Relaxed surfaces of SbBeLi (R3m)

Miller indices refer to the conventional cell with roughly a = 4.2 Å, c = 30.4 Å. A slab's termination, or an adsorbate's site, needn't be the most stable one. Unless it was free, the lattice is the bulk crystal's, which may come from another functional.

A (0001) slab (6 Be, 6 Li and 6 Sb atoms), relaxed in r2SCAN+rVV10 with the first 9 atoms held:
18
Lattice="4.1488 0 0 -2.0744 3.5929 0 0 0 33.5649" pbc="T T F"
Sb 2.074 1.198 12.104
Be 0 0 12.948
Li 0 2.395 13.887
Sb 0 0 15.505
Be 2.074 1.198 16.288
Li 0 2.395 17.277
Sb 2.074 1.198 18.876
Be 0 0 19.676
Li 0 2.395 20.573
Li 0 0 7.436
Sb 0 2.395 8.71
Be 2.074 1.198 9.526
Li 0 0 10.46
Sb 0 0 22.24
Be 0 2.395 23.081
Li 2.074 1.198 24.075
Sb 0 2.395 25.74
Be 0 0 25.907

A (11-20) slab (15 Be, 15 Li and 15 Sb atoms), relaxed in r2SCAN+rVV10:
45
Lattice="7.1859 0 0 2.3953 10.1366 0 0 0 22.5775" pbc="T T F"
Sb 2.374 3.344 7
Li 7.236 4.984 6.989
Li 4.825 1.697 7.139
Sb 4.824 6.671 7.065
Li 7.136 8.45 7.076
Sb 2.382 10.058 7.057
Be 2.151 0.957 7.33
Be 2.657 7.671 7.381
Be 4.541 4.313 7.479
Sb 6.009 10.11 9.147
Be 6.022 0.729 9.168
Sb 6.035 3.322 9.186
Be 1.266 4.179 9.185
Sb 8.364 6.727 9.152
Be 5.961 7.499 9.161
Li 3.663 8.734 9.317
Li 1.141 1.737 9.365
Li 3.536 5.422 9.355
Be 2.416 0.775 11.289
Li 4.836 1.658 11.289
Sb 2.438 3.358 11.289
Be 4.815 4.204 11.289
Li 7.248 5.107 11.289
Sb 4.848 6.777 11.289
Be 2.422 7.524 11.289
Li 7.166 8.495 11.289
Sb 9.557 10.106 11.289
Li 1.141 1.737 13.213
Li 3.536 5.422 13.222
Li 3.663 8.734 13.261
Be 6.022 0.729 13.409
Sb 6.035 3.322 13.392
Be 1.266 4.179 13.392
Sb 8.364 6.727 13.426
Be 5.961 7.499 13.417
Sb 6.009 10.11 13.43
Be 4.541 4.313 15.099
Be 2.151 0.957 15.247
Be 2.657 7.671 15.196
Li 4.825 1.697 15.439
Sb 4.824 6.671 15.512
Li 7.136 8.45 15.502
Sb 2.382 10.058 15.52
Sb 2.374 3.344 15.578
Li 7.236 4.984 15.589

A (0001) slab (6 Be, 6 Li and 6 Sb atoms), relaxed in r2SCAN+rVV10 with the first 9 atoms held:
18
Lattice="4.1488 0 0 -2.0744 3.5929 0 0 0 33.6565" pbc="T T F"
Sb 0 0 12.208
Be 2.074 1.198 12.992
Li 0 2.395 13.98
Sb 2.074 1.198 15.579
Be 0 0 16.38
Li 0 2.395 17.277
Sb 0 0 18.944
Be 0 2.395 19.788
Li 2.074 1.198 20.727
Li 0 0 7.274
Sb 2.074 1.198 8.764
Be 0 0 9.669
Li 0 2.395 10.568
Sb 0 2.395 22.345
Be 0 0 23.116
Li 2.074 1.198 24.18
Sb 0 0 25.818
Be 0 2.395 25.979

A (1 0 -1 10) slab (30 Be, 30 Li and 30 Sb atoms), relaxed in r2SCAN+rVV10 with the first 34 atoms held:
90
Lattice="8.2975 0 0 0 15.6903 0 0 0 25.8859" pbc="T T F"
Sb 0 5.437 10.833
Sb 4.149 5.437 10.833
Be 0 7.772 11.782
Be 4.149 7.772 11.782
Sb 2.074 12.186 12.129
Sb 6.223 12.186 12.129
Be 0 13.617 12.291
Be 4.149 13.617 12.291
Li 2.074 15.111 12.38
Li 6.223 15.111 12.38
Li 0 10.239 12.575
Li 4.149 10.239 12.575
Sb 2.074 2.326 12.655
Sb 6.223 2.326 12.655
Be 0 3.785 12.785
Be 4.149 3.785 12.785
Li 2.074 5.306 12.842
Li 6.223 5.306 12.842
Sb 2.074 8.18 13.154
Sb 6.223 8.18 13.154
Be 2.074 10.514 14.104
Be 6.223 10.514 14.104
Sb 0 14.928 14.45
Sb 4.149 14.928 14.45
Be 2.074 0.67 14.612
Be 6.223 0.67 14.612
Li 0 2.163 14.702
Li 4.149 2.163 14.702
Li 2.074 12.981 14.897
Li 6.223 12.981 14.897
Sb 0 5.068 14.976
Sb 4.149 5.068 14.976
Be 2.074 6.528 15.106
Be 6.223 6.528 15.106
Sb 2.076 6.659 7.394
Sb 6.224 6.661 7.399
Li 4.153 4.581 7.54
Li 2.077 9.599 7.635
Li 6.222 9.601 7.642
Li 0.003 4.53 7.752
Sb 2.077 12.497 7.887
Sb 6.217 12.496 7.893
Be 0.003 7.638 8.144
Be 4.149 7.639 8.158
Be 8.296 13.68 8.285
Li 2.142 15.384 8.257
Li 6.154 15.385 8.262
Sb 2.134 2.625 8.437
Sb 6.174 2.619 8.448
Be 4.147 13.662 8.371
Be 0.007 1.685 8.463
Be 2.067 5.005 9.444
Be 6.232 5.005 9.446
Sb 0.003 9.489 9.791
Sb 4.147 9.491 9.794
Be 2.074 10.895 9.936
Be 6.225 10.885 9.949
Li 2.077 7.482 10.186
Li 6.221 7.482 10.192
Li 4.156 12.259 10.22
Li 8.293 12.286 10.168
Sb 8.296 15.322 10.236
Sb 4.144 15.272 10.312
Be 2.081 1.089 10.445
Li 4.147 2.611 10.399
Be 6.213 1.085 10.453
Li 0.004 2.759 10.583
Li 4.152 7.98 14.931
Li 8.295 7.978 14.932
Sb 4.153 10.883 15.449
Sb 8.29 10.869 15.451
Be 6.12 15.173 16.487
Be 0.013 13.185 16.579
Be 4.129 13.216 16.588
Be 0.019 3.255 16.682
Be 4.109 3.265 16.676
Sb 6.205 1.988 16.847
Sb 2.067 1.997 16.946
Be 4.149 8.959 17.079
Be 8.293 8.953 17.082
Li 2.072 4.985 17.165
Li 6.21 5.034 17.157
Li 6.219 10.795 17.347
Sb 2.074 7.741 17.37
Sb 6.219 7.756 17.376
Li 2.07 10.693 17.44
Sb 2.062 13.326 17.919
Sb 6.223 13.487 18.055
Li 0.365 15.441 18.072
Li 3.678 15.471 18.123

A (10-14) slab (24 Be, 24 Li and 24 Sb atoms), relaxed in r2SCAN+rVV10 with the first 26 atoms held:
72
Lattice="8.2975 0 0 0 11.2116 0 0 0 27.3304" pbc="T T F"
Sb 2.074 8.679 11.863
Sb 6.223 8.679 11.863
Sb 0 5.093 12.233
Sb 4.149 5.093 12.233
Li 0 10.793 12.188
Li 4.149 10.793 12.188
Sb 2.074 1.539 12.588
Sb 6.223 1.539 12.588
Be 2.074 6.368 12.955
Be 6.223 6.368 12.955
Be 0 2.775 13.329
Be 4.149 2.775 13.329
Li 0 7.728 13.637
Li 4.149 7.728 13.637
Be 2.074 10.411 13.694
Be 6.223 10.411 13.694
Li 2.074 4.097 14.028
Li 6.223 4.097 14.028
Sb 0 10.215 15.111
Sb 4.149 10.215 15.111
Li 2.074 1.117 15.437
Li 6.223 1.117 15.437
Sb 2.074 6.628 15.482
Sb 6.223 6.628 15.482
Sb 0 3.074 15.836
Sb 4.149 3.074 15.836
Li 0.218 4.578 7.291
Li 6.204 1.049 7.668
Li 2.084 1.105 7.674
Be 6.125 5.981 8.236
Sb 4.069 7.109 8.542
Sb 8.271 7.048 8.577
Li 6.187 8.947 8.776
Li 2.048 9.054 8.753
Sb 6.27 3.568 8.868
Sb 2.096 3.512 8.965
Sb 0.001 11.169 9.265
Sb 4.144 11.171 9.277
Be 4.165 4.854 9.592
Be 0.009 4.825 9.766
Be 6.223 1.086 10.129
Be 2.079 1.215 10.104
Li 2.091 6.166 10.272
Be 4.162 8.849 10.397
Be 8.272 8.861 10.402
Li 6.183 6.277 10.562
Li 0.011 2.533 10.72
Li 4.16 2.572 10.697
Be 4.154 7.914 16.204
Be 8.294 7.903 16.193
Be 2.079 4.297 16.598
Be 6.229 4.304 16.632
Li 6.231 9.323 16.638
Li 2.065 9.245 16.654
Be 8.258 0.737 16.921
Be 4.163 0.721 16.98
Li 4.178 5.605 17.139
Li 8.274 5.621 17.127
Sb 6.272 0.387 18.343
Sb 1.989 0.437 18.4
Li 4.773 2.647 18.637
Li 7.876 2.613 18.75
Sb 0.041 8.158 18.784
Sb 4.16 8.182 18.898
Be 6.285 9.335 19.078
Sb 2.12 4.722 19.212
Sb 6.265 4.724 19.226
Be 2.06 9.335 19.162
Be 2.241 2.444 19.449
Be 0.003 5.904 19.528
Be 4.23 5.9 19.575
Li 4.189 10.86 19.815
